Relaxed structures from a DFT study of B on Si's site next to Ge on Si's site in SiO2 (P3221)

They can include metastable forms, forms that only their symmetry keeps from distorting, and reference structures, such as a clean host or a free molecule. Many lattices were held, and may come from another functional. Learned potentials proposed many of the starting structures, and made any amorphous part.

A supercell with the defect (1 B, 1 Ge, 96 O and 46 Si atoms, net moment 1 μB), relaxed in HSE06:
144
Lattice="-12.2981 4.2602 0 -2.4596 -12.7805 0 7.3788 4.2602 10.8321" pbc="T T T"
Si -3.591 -6.319 0.026
Si -11.013 -2.001 0.003
Si -8.538 2.256 0.002
Si -1.189 -1.982 0.052
O -4.596 -10.226 0.516
O -12.003 -5.978 0.496
O -7.095 -6.03 0.643
O -2.169 -5.995 0.705
O -9.562 -1.75 0.653
O -4.638 -1.748 0.665
O -12.027 2.523 0.683
O -7.082 2.484 0.651
O -9.575 -6.75 1.11
O -7.1 -2.507 1.136
O -4.599 1.807 1.145
O -4.635 -6.775 1.168
O -12.014 -2.523 1.158
O -2.189 -2.465 1.221
O -9.555 1.765 1.152
O -2.021 -11.233 1.303
Si -11.055 -6.478 1.695
Ge -3.67 -10.841 1.828
Si -6.094 -6.541 1.8
Si -1.154 -6.532 1.835
Si -8.543 -2.251 1.798
Si -3.667 -2.293 1.832
Si -10.998 2.012 1.818
Si -6.061 1.999 1.8
O -6.611 -7.931 2.426
O -11.567 -7.841 2.385
O -4.182 -3.714 2.387
O -1.888 0.462 2.382
O -6.545 0.603 2.442
O -1.713 -7.901 2.478
O -9.053 -3.628 2.452
O 0.789 -3.635 2.456
O -10.982 -5.346 2.853
O -6.038 -5.445 2.984
O -1.045 -5.428 3.005
O -8.447 -1.126 2.951
O 1.391 -1.137 2.982
O -6.011 3.105 2.975
O -3.567 -9.677 3.088
O -3.672 -1.259 3.076
Si -7.523 -8.54 3.608
Si -10.024 -4.267 3.571
Si -5.091 -4.294 3.589
Si -0.122 -4.268 3.626
Si -2.73 -0.083 3.646
Si -7.496 -0.002 3.6
Si -9.969 4.288 3.581
Si -2.609 -8.513 3.67
O -6.004 -3.131 4.224
O -8.419 1.153 4.235
O -8.436 -7.4 4.275
O -3.566 -7.399 4.325
O -10.923 -3.119 4.255
O -1.075 -3.138 4.264
O -3.615 1.092 4.292
O 1.393 1.147 4.267
O -9.117 -4.932 4.727
O -4.14 -4.882 4.75
O -4.111 3.618 4.75
O -8.989 3.666 4.708
O -1.639 -9.125 4.802
O 0.83 -4.872 4.781
O -6.584 -0.638 4.769
O -1.714 -0.64 4.765
Si -8.543 -6.266 5.414
Si 1.318 -6.267 5.424
Si -3.639 -6.242 5.447
Si -6.066 -2.027 5.398
Si -1.153 -2.005 5.406
Si -3.621 2.245 5.423
Si -8.508 2.282 5.383
Si 1.325 2.261 5.432
O 0.303 -1.727 6.027
O -2.147 2.472 6.026
O -7.107 -5.963 6.081
O -2.176 -6.002 6.066
O -9.535 -1.781 6.097
O -4.615 -1.791 6.056
O -7.068 2.498 6.071
O 2.777 2.495 6.078
O -7.073 -2.548 6.545
O 2.758 -2.463 6.525
O 0.287 -6.755 6.564
O -4.652 -6.679 6.624
O -2.137 -2.497 6.582
O -4.605 1.801 6.617
O 0.312 1.763 6.584
O -7.069 6.004 6.584
Si -1.163 -6.507 7.213
Si -8.504 -2.287 7.232
Si -3.595 -2.261 7.215
Si 1.306 -2.243 7.179
Si -6.071 2.024 7.247
Si -1.152 2.004 7.206
Si 3.779 1.985 7.234
Si -6.109 -6.422 7.266
O 0.781 -3.628 7.813
O -1.681 -7.885 7.863
O -9.038 -3.66 7.885
O -4.07 -3.649 7.87
O -6.553 0.639 7.904
O -1.672 0.63 7.858
O 3.259 0.602 7.866
O -4.161 4.985 7.934
O -1.093 -5.381 8.363
O 3.932 -5.44 8.393
O -6.041 -5.275 8.405
O -3.542 -1.126 8.365
O 1.369 -1.144 8.356
O -1.101 3.139 8.351
O 3.852 3.096 8.401
O -6.016 3.17 8.38
Si 2.308 -8.525 9.037
Si -5.03 -4.192 9.05
Si -0.154 -4.233 8.982
Si -2.608 0.015 9.017
Si 2.331 -0.039 9.019
Si -0.154 4.26 9.013
Si -7.407 -0.08 9.073
Si -5.092 4.299 9.059
O 1.344 -7.383 9.642
O -1.08 -3.09 9.631
O -5.852 -2.951 9.668
O 1.416 1.096 9.697
O -3.546 1.151 9.665
O -6.046 5.406 9.737
O -1.083 5.391 9.681
O 3.946 -3.254 9.793
O 0.778 -4.859 10.139
O 3.272 -0.721 10.132
O 0.786 3.607 10.148
O -4.128 -4.882 10.193
O -6.396 -0.712 10.164
O -1.667 -0.601 10.173
O -4.158 3.642 10.199
O 5.684 3.66 10.227
B -5.65 -1.827 10.431
Si 1.293 -6.239 10.779
Si -1.164 -1.991 10.809
Si 1.302 2.242 10.824
